Relaxed structures from a DFT study of interstitial O at the Σ3 (112)[1-10] symmetric tilt grain boundary in CsCl-type RhAl

They can include metastable forms and reference structures, such as a clean host or a free molecule. Learned potentials proposed many of the starting structures, and made any amorphous part.

A periodic cell (Al96ORh96), relaxed in r2SCAN with the first 24 atoms held:
193
Lattice="8.4246 5.159 0 -8.4246 5.159 0 0 0 29.5467" pbc="T T T"
Rh -2.107 2.631 0
Rh 2.106 2.631 0
Al -6.319 5.204 0
Al -2.106 5.204 0
Al 2.106 5.204 0
Al 6.318 5.204 0
Rh -2.106 7.79 0
Rh 2.106 7.79 0
Al 0 1.769 1.339
Al -4.212 6.928 1.339
Al 0 6.928 1.339
Al 4.212 6.928 1.339
Rh -4.213 4.329 1.374
Rh 0 4.329 1.374
Rh 4.213 4.329 1.374
Rh 0 9.488 1.374
Al 0 1.769 28.207
Rh -4.213 4.329 28.173
Rh 0 4.329 28.173
Rh 4.213 4.329 28.173
Al -4.212 6.928 28.207
Al 0 6.928 28.207
Al 4.212 6.928 28.207
Rh 0 9.488 28.173
Al -2.105 3.461 2.477
Al 2.107 3.461 2.477
Rh -6.317 6.055 2.505
Rh -2.106 6.054 2.507
Rh 2.107 6.055 2.506
Rh 6.319 6.054 2.506
Al -2.105 8.62 2.477
Al 2.107 8.62 2.477
Al 0.002 0.019 3.721
Al -4.21 5.178 3.722
Al 0.002 5.178 3.722
Al 4.214 5.178 3.722
Rh -4.21 2.593 3.769
Rh 0.001 2.592 3.77
Rh 4.214 2.593 3.77
Rh 0.001 7.752 3.769
Al -2.104 1.728 4.937
Al 2.109 1.728 4.935
Rh -6.316 4.315 4.944
Rh -2.104 4.312 4.948
Rh 2.109 4.312 4.946
Rh 6.321 4.312 4.946
Al -2.104 6.887 4.937
Al 2.108 6.888 4.936
Rh 0.003 0.863 6.165
Al -4.209 3.45 6.165
Al 0.003 3.45 6.166
Al 4.216 3.449 6.165
Rh -4.208 6.021 6.166
Rh 0.003 6.021 6.165
Rh 4.217 6.021 6.164
Al 0.003 8.609 6.164
Rh -2.103 2.581 7.375
Rh 2.111 2.581 7.371
Al -6.314 5.162 7.375
Al -2.101 5.161 7.377
Al 2.11 5.164 7.372
Al 6.323 5.162 7.376
Rh -2.102 7.74 7.373
Rh 2.111 7.749 7.364
Al 0.004 1.715 8.584
Rh -4.207 4.3 8.585
Rh 0.005 4.299 8.585
Rh 4.219 4.301 8.581
Al -4.205 6.871 8.586
Al 0.004 6.876 8.582
Al 4.217 6.875 8.584
Rh 0.003 9.465 8.579
Al -2.1 3.433 9.819
Al 2.117 3.436 9.798
Rh -6.315 6.008 9.805
Rh -2.097 6.005 9.804
Rh 2.109 6.029 9.773
Rh 6.325 6.011 9.806
Al -2.101 8.592 9.813
Al 2.112 8.595 9.812
Rh 0.008 2.567 10.983
Al -4.21 5.139 11.031
Al 4.218 5.143 11.02
Al 0.01 5.15 11.042
Rh -4.198 7.714 10.976
Rh 0.006 7.738 10.965
Rh 4.217 7.725 10.986
Al 0.005 10.301 11.034
Rh -6.313 4.255 12.249
Rh 2.136 4.274 12.161
Rh 6.314 4.265 12.245
Al -2.108 1.688 12.284
Al 2.122 1.699 12.278
Rh -2.104 4.268 12.251
Al 2.105 6.849 12.272
Al -2.105 6.867 12.276
Rh 0.016 0.819 13.388
Al -0.079 3.334 13.362
Al -4.214 3.384 13.426
Al 4.222 3.39 13.42
Rh -4.179 5.964 13.389
Rh 4.206 5.983 13.387
Rh -0.027 6.074 13.376
Al -0.011 8.559 13.424
Rh 2.328 2.321 14.772
Rh -2.172 2.507 14.774
O 0.844 3.96 14.774
Al -6.305 5.05 14.773
Al -2.128 5.128 14.773
Al 6.336 5.118 14.773
Al 2.206 5.161 14.773
Rh -2.124 7.709 14.773
Rh 2.096 7.683 14.773
Al -4.214 3.384 16.121
Al 4.221 3.39 16.126
Al -0.011 8.559 16.123
Rh 0.015 0.82 16.159
Al -0.08 3.334 16.185
Rh -4.18 5.965 16.157
Rh 4.205 5.983 16.159
Rh -0.027 6.074 16.171
Al -2.108 1.687 17.263
Al 2.121 1.699 17.268
Rh -6.313 4.255 17.298
Rh -2.104 4.269 17.296
Rh 6.314 4.265 17.302
Al 2.104 6.85 17.274
Al -2.106 6.867 17.27
Rh 2.135 4.275 17.386
Al -4.21 5.139 18.516
Al 4.218 5.144 18.527
Al 0.009 5.151 18.505
Al 0.004 10.301 18.513
Rh 0.008 2.567 18.564
Rh -4.198 7.714 18.571
Rh 0.006 7.738 18.582
Rh 4.217 7.725 18.561
Al -2.101 3.434 19.728
Al 2.116 3.436 19.749
Rh -6.315 6.009 19.742
Rh -2.097 6.005 19.743
Rh 6.325 6.011 19.74
Al -2.102 8.592 19.733
Al 2.111 8.595 19.735
Rh 2.109 6.03 19.774
Al 0.004 1.715 20.963
Rh -4.207 4.301 20.962
Rh 0.004 4.299 20.962
Rh 4.219 4.301 20.966
Al -4.206 6.871 20.961
Al 0.004 6.876 20.965
Al 4.217 6.876 20.963
Rh 0.003 9.465 20.967
Rh -2.103 2.581 22.172
Rh 2.111 2.581 22.175
Al -6.314 5.162 22.172
Al -2.101 5.161 22.169
Al 2.109 5.164 22.175
Al 6.323 5.162 22.171
Rh -2.102 7.741 22.173
Rh 2.11 7.749 22.183
Rh 0.003 0.863 23.382
Al -4.209 3.45 23.382
Al 0.003 3.45 23.38
Al 4.216 3.449 23.382
Rh -4.208 6.021 23.38
Rh 0.003 6.021 23.382
Rh 4.216 6.021 23.382
Al 0.003 8.609 23.383
Al -2.103 1.728 24.609
Al 2.109 1.728 24.611
Rh -6.316 4.315 24.603
Rh -2.104 4.312 24.599
Rh 2.109 4.313 24.601
Rh 6.321 4.312 24.601
Al -2.104 6.887 24.609
Al 2.108 6.888 24.611
Al 0.002 0.019 25.825
Rh -4.21 2.593 25.777
Rh 0.001 2.593 25.776
Rh 4.214 2.593 25.777
Al -4.21 5.178 25.825
Al 0.001 5.178 25.825
Al 4.214 5.178 25.825
Rh 0.001 7.752 25.777
Rh -6.317 6.055 27.041
Rh -2.106 6.054 27.039
Rh 2.107 6.055 27.041
Rh 6.319 6.054 27.04
Al -2.105 3.461 27.069
Al 2.107 3.461 27.07
Al -2.105 8.62 27.07
Al 2.107 8.62 27.07

A periodic cell (Al96ORh96), relaxed in r2SCAN with the first 24 atoms held:
193
Lattice="8.4246 5.159 0 -8.4246 5.159 0 0 0 29.5467" pbc="T T T"
Rh -2.107 2.631 0
Rh 2.106 2.631 0
Al -6.319 5.204 0
Al -2.106 5.204 0
Al 2.106 5.204 0
Al 6.318 5.204 0
Rh -2.106 7.79 0
Rh 2.106 7.79 0
Al 0 1.769 1.339
Al -4.212 6.928 1.339
Al 0 6.928 1.339
Al 4.212 6.928 1.339
Rh -4.213 4.329 1.374
Rh 0 4.329 1.374
Rh 4.213 4.329 1.374
Rh 0 9.488 1.374
Al 0 1.769 28.207
Rh -4.213 4.329 28.173
Rh 0 4.329 28.173
Rh 4.213 4.329 28.173
Al -4.212 6.928 28.207
Al 0 6.928 28.207
Al 4.212 6.928 28.207
Rh 0 9.488 28.173
Al -2.106 3.461 2.478
Al 2.107 3.461 2.478
Rh -6.318 6.055 2.507
Rh -2.105 6.054 2.507
Rh 2.107 6.054 2.507
Rh 6.32 6.055 2.507
Al -2.105 8.62 2.478
Al 2.107 8.62 2.478
Al 0.002 0.019 3.723
Al -4.211 5.178 3.723
Al 0.002 5.178 3.723
Al 4.215 5.178 3.723
Rh -4.211 2.592 3.771
Rh 0.001 2.592 3.772
Rh 4.214 2.592 3.771
Rh 0.002 7.75 3.771
Al -2.103 1.728 4.939
Al 2.109 1.728 4.939
Rh -6.316 4.313 4.948
Rh -2.104 4.312 4.948
Rh 2.109 4.312 4.948
Rh 6.322 4.313 4.947
Al -2.104 6.887 4.938
Al 2.109 6.887 4.938
Rh 0.004 0.863 6.169
Al -4.209 3.449 6.167
Al 0.003 3.448 6.167
Al 4.216 3.449 6.166
Rh -4.209 6.022 6.168
Rh 0.004 6.02 6.169
Rh 4.217 6.022 6.168
Al 0.004 8.608 6.166
Rh -2.1 2.583 7.378
Rh 2.11 2.583 7.378
Al -6.314 5.162 7.378
Al -2.102 5.161 7.376
Al 2.112 5.161 7.376
Al 6.323 5.162 7.378
Rh -2.101 7.742 7.374
Rh 2.111 7.742 7.374
Al 0.006 1.715 8.59
Rh -4.208 4.302 8.585
Rh 0.006 4.296 8.591
Rh 4.219 4.302 8.585
Al -4.208 6.875 8.586
Al 0.006 6.875 8.585
Al 4.22 6.875 8.586
Rh 0.005 9.461 8.585
Al -2.099 3.435 9.822
Al 2.113 3.434 9.822
Rh -6.317 6.013 9.811
Rh -2.101 6.01 9.798
Rh 2.116 6.01 9.799
Rh 6.33 6.013 9.81
Al -2.098 8.594 9.813
Al 2.112 8.594 9.812
Rh 0.008 2.559 11.014
Al -4.211 5.148 11.027
Al 4.227 5.148 11.027
Al 0.007 5.164 11.014
Rh -4.2 7.728 10.98
Rh 0.008 7.729 10.983
Rh 4.216 7.728 10.98
Al 0.007 10.291 11.033
Rh -6.302 4.259 12.242
Rh 6.319 4.26 12.243
Al -2.113 1.698 12.29
Al 2.132 1.699 12.29
Rh -2.117 4.268 12.252
Rh 2.134 4.27 12.252
Al -2.091 6.859 12.275
Al 2.108 6.86 12.275
Al 0.012 3.564 13.277
Rh 0.014 0.743 13.382
Al -4.255 3.403 13.418
Al 4.27 3.402 13.418
Rh -4.182 5.988 13.385
Rh 0.009 6.018 13.395
Rh 4.202 5.987 13.384
Al 0.008 8.566 13.428
Rh -2.391 2.516 14.774
Rh 2.404 2.515 14.773
O -0.009 2.685 14.774
Al -6.267 5.102 14.773
Al -2.133 5.134 14.773
Al 2.152 5.132 14.773
Al 6.288 5.102 14.773
Rh -2.063 7.695 14.773
Rh 2.081 7.693 14.773
Al -4.255 3.404 16.128
Al 4.27 3.403 16.128
Al 0.008 8.568 16.118
Rh 0.013 0.745 16.163
Rh -4.182 5.989 16.162
Rh 0.008 6.019 16.152
Rh 4.201 5.989 16.163
Al 0.011 3.566 16.27
Al -2.114 1.699 17.257
Al 2.132 1.7 17.256
Rh -6.303 4.26 17.305
Rh -2.117 4.269 17.294
Rh 2.133 4.271 17.295
Rh 6.319 4.26 17.304
Al -2.092 6.86 17.271
Al 2.108 6.861 17.271
Rh 0.007 2.56 18.533
Al -4.211 5.149 18.519
Al 4.226 5.149 18.52
Al 0.007 5.165 18.533
Al 0.007 10.293 18.514
Rh -4.2 7.729 18.566
Rh 0.007 7.73 18.563
Rh 4.215 7.729 18.566
Al -2.099 3.435 19.725
Al 2.112 3.435 19.725
Rh -6.317 6.014 19.736
Rh -2.102 6.011 19.748
Rh 2.115 6.011 19.748
Rh 6.33 6.014 19.736
Al -2.099 8.595 19.734
Al 2.112 8.595 19.734
Al 0.006 1.716 20.957
Rh -4.208 4.303 20.961
Rh 0.005 4.297 20.956
Rh 4.219 4.303 20.961
Al -4.209 6.875 20.961
Al 0.006 6.876 20.962
Al 4.22 6.876 20.961
Rh 0.005 9.461 20.961
Rh -2.101 2.584 22.169
Rh 2.11 2.584 22.168
Al -6.314 5.163 22.168
Al -2.102 5.162 22.17
Al 2.111 5.162 22.17
Al 6.323 5.163 22.169
Rh -2.101 7.743 22.172
Rh 2.11 7.742 22.172
Rh 0.004 0.863 23.378
Al -4.209 3.45 23.38
Al 0.004 3.449 23.38
Al 4.216 3.45 23.38
Rh -4.209 6.022 23.379
Rh 0.004 6.02 23.378
Rh 4.217 6.022 23.379
Al 0.004 8.608 23.381
Al -2.103 1.728 24.608
Al 2.109 1.728 24.608
Rh -6.316 4.313 24.599
Rh -2.103 4.312 24.598
Rh 2.109 4.312 24.598
Rh 6.322 4.313 24.599
Al -2.104 6.887 24.608
Al 2.109 6.887 24.608
Al 0.002 0.019 25.824
Rh -4.211 2.593 25.775
Rh 0.002 2.592 25.775
Rh 4.214 2.593 25.776
Al -4.21 5.178 25.824
Al 0.002 5.178 25.824
Al 4.215 5.178 25.824
Rh 0.002 7.751 25.776
Rh -6.317 6.055 27.039
Rh -2.105 6.055 27.04
Rh 2.107 6.054 27.04
Rh 6.32 6.055 27.039
Al -2.105 3.461 27.069
Al 2.107 3.461 27.069
Al -2.105 8.62 27.069
Al 2.107 8.62 27.069

A periodic cell (Al96ORh96), relaxed in r2SCAN with the first 24 atoms held:
193
Lattice="8.4246 5.159 0 -8.4246 5.159 0 0 0 29.5467" pbc="T T T"
Rh -2.107 2.631 0
Rh 2.106 2.631 0
Al -6.319 5.204 0
Al -2.106 5.204 0
Al 2.106 5.204 0
Al 6.318 5.204 0
Rh -2.106 7.79 0
Rh 2.106 7.79 0
Al 0 1.769 1.339
Al -4.212 6.928 1.339
Al 0 6.928 1.339
Al 4.212 6.928 1.339
Rh -4.213 4.329 1.374
Rh 0 4.329 1.374
Rh 4.213 4.329 1.374
Rh 0 9.488 1.374
Al 0 1.769 28.207
Rh -4.213 4.329 28.173
Rh 0 4.329 28.173
Rh 4.213 4.329 28.173
Al -4.212 6.928 28.207
Al 0 6.928 28.207
Al 4.212 6.928 28.207
Rh 0 9.488 28.173
Al -2.102 3.464 2.474
Al 2.111 3.463 2.475
Rh -6.313 6.057 2.504
Rh -2.101 6.058 2.504
Rh 2.112 6.057 2.504
Rh 6.324 6.057 2.503
Al -2.102 8.622 2.475
Al 2.111 8.623 2.476
Al 0.011 0.024 3.719
Al -4.202 5.183 3.72
Al 0.011 5.183 3.719
Al 4.223 5.182 3.719
Rh -4.202 2.597 3.766
Rh 0.011 2.598 3.764
Rh 4.223 2.597 3.769
Rh 0.011 7.756 3.767
Al -2.091 1.736 4.931
Al 2.121 1.735 4.934
Rh -6.302 4.319 4.942
Rh -2.09 4.323 4.937
Rh 2.122 4.318 4.943
Rh 6.334 4.319 4.942
Al -2.091 6.895 4.934
Al 2.122 6.893 4.932
Rh 0.021 0.874 6.155
Al -4.191 3.459 6.159
Al 0.021 3.457 6.158
Al 4.234 3.456 6.164
Rh -4.193 6.03 6.163
Rh 0.023 6.029 6.161
Rh 4.233 6.029 6.158
Al 0.021 8.618 6.16
Rh -2.082 2.604 7.354
Rh 2.131 2.59 7.37
Al -6.293 5.173 7.371
Al -2.08 5.171 7.363
Al 2.136 5.167 7.37
Al 6.343 5.174 7.365
Rh -2.077 7.749 7.37
Rh 2.135 7.751 7.365
Al 0.029 1.73 8.579
Rh -4.181 4.315 8.579
Rh 0.031 4.31 8.576
Rh 4.247 4.304 8.578
Al -4.184 6.887 8.587
Al 0.041 6.886 8.573
Al 4.244 6.886 8.575
Rh 0.029 9.483 8.564
Al -2.071 3.45 9.812
Al 2.139 3.439 9.815
Rh -6.287 6.022 9.802
Rh -2.069 6.019 9.79
Rh 2.16 6.003 9.787
Rh 6.351 6.052 9.751
Al -2.066 8.613 9.81
Al 2.144 8.604 9.796
Rh 0.089 7.729 10.922
Rh -4.175 2.59 10.978
Rh 0.029 2.576 10.988
Al 0.051 5.135 11.008
Al -8.4 5.156 11.019
Al -4.175 5.16 11.031
Al 4.241 5.169 11.025
Rh -4.179 7.739 10.991
Rh 2.178 4.235 12.246
Rh -6.251 4.296 12.23
Rh 6.299 4.397 12.157
Al -2.169 6.816 12.178
Al -2.093 1.726 12.275
Al 2.137 1.708 12.291
Rh -2.068 4.284 12.264
Al 2.169 6.868 12.257
Rh 0.009 0.852 13.393
Al -4.186 3.409 13.433
Al 0.036 3.397 13.433
Rh 0.184 5.875 13.356
Rh -4.185 6.01 13.429
Rh 4.222 6.019 13.407
O -1.118 7.565 13.383
Al 0.198 8.721 13.427
Al 4.241 3.418 13.465
Rh -2.114 2.529 14.787
Rh 2.086 2.516 14.793
Al -6.288 5.128 14.803
Al -2.132 5.097 14.806
Al 2.113 5.107 14.785
Al 6.291 5.104 14.786
Rh 2.093 7.709 14.78
Rh -2.346 7.662 15.097
Al -4.236 3.391 16.131
Al -0.02 3.383 16.119
Rh -0.025 0.808 16.15
Al 4.119 3.416 16.181
Rh -4.267 5.97 16.214
Rh -0.044 5.977 16.166
Rh 4.192 5.996 16.163
Al -0.046 8.529 16.165
Al -2.123 1.69 17.273
Al 2.065 1.685 17.281
Rh -6.351 4.246 17.312
Rh -2.13 4.248 17.312
Rh 2.072 4.261 17.312
Al 2.075 6.847 17.258
Rh 6.286 4.283 17.356
Al -2.137 6.832 17.368
Al -4.243 5.123 18.538
Al -0.026 5.135 18.52
Al 4.184 5.14 18.527
Al -0.027 10.296 18.521
Rh -0.023 2.56 18.565
Rh 4.175 2.556 18.596
Rh -0.022 7.715 18.582
Rh 4.189 7.716 18.568
Al -2.129 3.422 19.739
Al 2.079 3.426 19.743
Rh 2.083 6.001 19.747
Al 2.086 8.583 19.74
Rh -6.348 5.997 19.754
Rh -2.128 5.995 19.768
Rh 6.297 6.007 19.758
Al -2.132 8.588 19.751
Al -0.021 1.706 20.967
Rh -4.233 4.29 20.972
Rh -0.02 4.291 20.969
Rh 4.19 4.295 20.974
Al -4.236 6.864 20.976
Al -0.018 6.864 20.973
Al 4.192 6.865 20.966
Rh -0.02 9.45 20.971
Rh -2.123 2.574 22.179
Rh 2.088 2.574 22.178
Al -2.123 5.15 22.186
Al -6.337 5.153 22.178
Al 2.089 5.154 22.175
Al 6.302 5.154 22.178
Rh -2.124 7.733 22.182
Rh 2.089 7.732 22.177
Rh -0.014 0.855 23.386
Al -4.226 3.441 23.388
Al -0.014 3.441 23.386
Al 4.198 3.443 23.387
Rh -4.227 6.013 23.387
Rh -0.013 6.014 23.386
Rh 4.198 6.015 23.386
Al -0.014 8.601 23.386
Al -2.117 1.722 24.614
Al 2.095 1.722 24.614
Rh -6.329 4.306 24.604
Rh -2.117 4.305 24.605
Rh 2.095 4.306 24.604
Rh 6.308 4.307 24.605
Al -2.117 6.881 24.615
Al 2.096 6.881 24.613
Al -0.007 0.015 25.827
Rh -4.22 2.588 25.779
Rh -0.008 2.588 25.779
Rh 4.204 2.588 25.779
Al -4.22 5.174 25.828
Al -0.007 5.174 25.828
Al 4.205 5.174 25.827
Rh -0.008 7.747 25.779
Rh -6.322 6.052 27.042
Rh -2.11 6.052 27.042
Rh 2.103 6.052 27.042
Rh 6.315 6.052 27.042
Al -2.109 3.458 27.073
Al 2.103 3.459 27.071
Al -2.109 8.618 27.071
Al 2.103 8.618 27.071

A periodic cell (Al96ORh96), relaxed in r2SCAN with the first 24 atoms held:
193
Lattice="8.4246 5.159 0 -8.4246 5.159 0 0 0 29.5467" pbc="T T T"
Rh -2.107 2.631 0
Rh 2.106 2.631 0
Al -6.319 5.204 0
Al -2.106 5.204 0
Al 2.106 5.204 0
Al 6.318 5.204 0
Rh -2.106 7.79 0
Rh 2.106 7.79 0
Al 0 1.769 1.339
Al -4.212 6.928 1.339
Al 0 6.928 1.339
Al 4.212 6.928 1.339
Rh -4.213 4.329 1.374
Rh 0 4.329 1.374
Rh 4.213 4.329 1.374
Rh 0 9.488 1.374
Al 0 1.769 28.207
Rh -4.213 4.329 28.173
Rh 0 4.329 28.173
Rh 4.213 4.329 28.173
Al -4.212 6.928 28.207
Al 0 6.928 28.207
Al 4.212 6.928 28.207
Rh 0 9.488 28.173
Al -2.105 3.456 2.476
Al 2.107 3.455 2.476
Rh -6.317 6.049 2.505
Rh -2.105 6.049 2.506
Rh 2.107 6.049 2.506
Rh 6.319 6.049 2.506
Al -2.105 8.615 2.477
Al 2.107 8.614 2.475
Al 0.002 0.01 3.721
Al -4.21 5.169 3.721
Al 0.002 5.169 3.722
Al 4.215 5.169 3.722
Rh -4.21 2.583 3.768
Rh 0.002 2.583 3.769
Rh 4.215 2.583 3.769
Rh 0.002 7.741 3.768
Al -2.103 1.715 4.935
Al 2.109 1.715 4.934
Rh -6.315 4.298 4.942
Rh -2.103 4.3 4.945
Rh 2.109 4.299 4.945
Rh 6.322 4.3 4.946
Al -2.103 6.874 4.935
Al 2.109 6.873 4.935
Rh 0.004 0.845 6.163
Al -4.207 3.431 6.161
Al 0.004 3.432 6.165
Al 4.217 3.432 6.164
Rh -4.207 6.004 6.163
Rh 0.004 6.004 6.165
Rh 4.217 6.004 6.165
Al 0.004 8.59 6.162
Rh -2.1 2.562 7.37
Rh 2.112 2.562 7.368
Al -6.313 5.136 7.358
Al -2.1 5.141 7.375
Al 2.112 5.141 7.372
Al 6.324 5.141 7.375
Rh -2.101 7.721 7.37
Rh 2.112 7.72 7.37
Al 0.003 1.692 8.585
Rh -4.205 4.274 8.576
Rh 0.006 4.277 8.583
Rh 4.219 4.277 8.582
Al 0.005 6.849 8.584
Al 4.222 6.848 8.584
Al -4.202 6.851 8.585
Rh 0.007 9.433 8.578
Al -2.096 3.408 9.812
Al 2.114 3.428 9.802
Rh -6.311 5.978 9.771
Rh -2.1 5.982 9.8
Rh 2.114 5.986 9.798
Rh 6.328 5.98 9.8
Al -2.1 8.567 9.812
Al 2.114 8.556 9.807
Rh 0.011 2.539 10.988
Al -4.192 5.098 11.015
Al 0.016 5.115 11.038
Al 4.213 5.114 11.039
Rh -4.207 7.697 10.991
Rh -0.009 7.688 10.976
Rh 4.24 7.686 10.975
Al -0.001 10.26 11.021
Al 2.108 1.749 12.067
Rh -6.308 4.161 12.182
Rh -2.055 4.222 12.236
Rh 6.29 4.22 12.235
Al -2.114 1.674 12.287
Rh 2.116 4.247 12.274
Al -2.078 6.832 12.287
Al 2.116 6.833 12.274
Rh -0.128 0.747 13.368
Al -4.189 3.351 13.425
Rh -4.058 5.885 13.361
Rh 0.025 5.978 13.404
Rh 4.211 5.976 13.403
Al -0.003 8.519 13.426
Al -0.001 3.373 13.453
Al 4.232 3.372 13.454
O -6.258 6.257 13.696
Rh -2.11 2.558 14.797
Al -2.089 5.133 14.777
Al 6.324 5.134 14.777
Al 2.118 5.18 14.802
Rh -2.085 7.718 14.796
Rh 2.116 7.716 14.785
Rh 2.108 2.743 15.016
Al -6.329 5.027 14.965
Al -4.19 3.447 16.119
Al -0.016 3.464 16.149
Al 4.24 3.465 16.148
Al -0.011 8.6 16.123
Rh 0.015 0.881 16.177
Rh -4.208 6.042 16.177
Rh 0.003 6.045 16.165
Rh 4.226 6.046 16.164
Al -2.1 1.738 17.272
Al 2.113 1.744 17.318
Rh -6.311 4.291 17.339
Rh -2.099 4.305 17.303
Rh 2.112 4.343 17.35
Rh 6.324 4.304 17.305
Al -2.098 6.896 17.271
Al 2.114 6.897 17.277
Al 0.001 0.024 18.522
Al -4.201 5.184 18.522
Al 0.004 5.188 18.523
Al 4.22 5.188 18.523
Rh -4.206 2.611 18.568
Rh 0.003 2.608 18.576
Rh 4.221 2.608 18.576
Rh 0.007 7.769 18.569
Al -2.102 3.467 19.736
Al 2.111 3.47 19.745
Rh -2.099 6.042 19.745
Rh 6.322 6.042 19.746
Al -2.1 8.626 19.736
Rh -6.313 6.042 19.756
Rh 2.112 6.046 19.758
Al 2.112 8.621 19.756
Al 0.004 1.743 20.967
Rh -4.207 4.33 20.968
Rh 0.003 4.33 20.969
Rh 4.219 4.33 20.969
Al -4.207 6.902 20.966
Al 0.004 6.903 20.965
Al 4.218 6.903 20.965
Rh 0.003 9.489 20.968
Rh -2.102 2.605 22.175
Rh 2.11 2.606 22.177
Al -6.315 5.184 22.179
Al -2.102 5.185 22.174
Al 2.11 5.184 22.177
Al 6.322 5.185 22.174
Rh -2.102 7.764 22.175
Rh 2.11 7.763 22.18
Rh 0.003 0.881 23.384
Al -4.209 3.468 23.385
Al 0.003 3.468 23.385
Al 4.216 3.468 23.384
Rh -4.208 6.04 23.384
Rh 0.003 6.04 23.384
Rh 4.216 6.04 23.384
Al 0.002 8.627 23.385
Al -2.104 1.742 24.612
Al 2.108 1.742 24.612
Rh -6.316 4.326 24.602
Rh -2.104 4.326 24.602
Rh 2.109 4.326 24.603
Rh 6.321 4.326 24.602
Al -2.104 6.901 24.612
Al 2.108 6.9 24.614
Al 0.001 0.028 25.827
Rh -4.211 2.602 25.778
Rh 0.001 2.602 25.778
Rh 4.214 2.602 25.778
Al -4.21 5.187 25.827
Al 0.002 5.187 25.827
Al 4.214 5.187 25.827
Rh 0.001 7.761 25.778
Rh -6.318 6.06 27.041
Rh -2.105 6.06 27.041
Rh 2.107 6.06 27.042
Rh 6.319 6.06 27.041
Al -2.105 3.466 27.071
Al 2.107 3.466 27.071
Al -2.106 8.625 27.07
Al 2.107 8.625 27.071
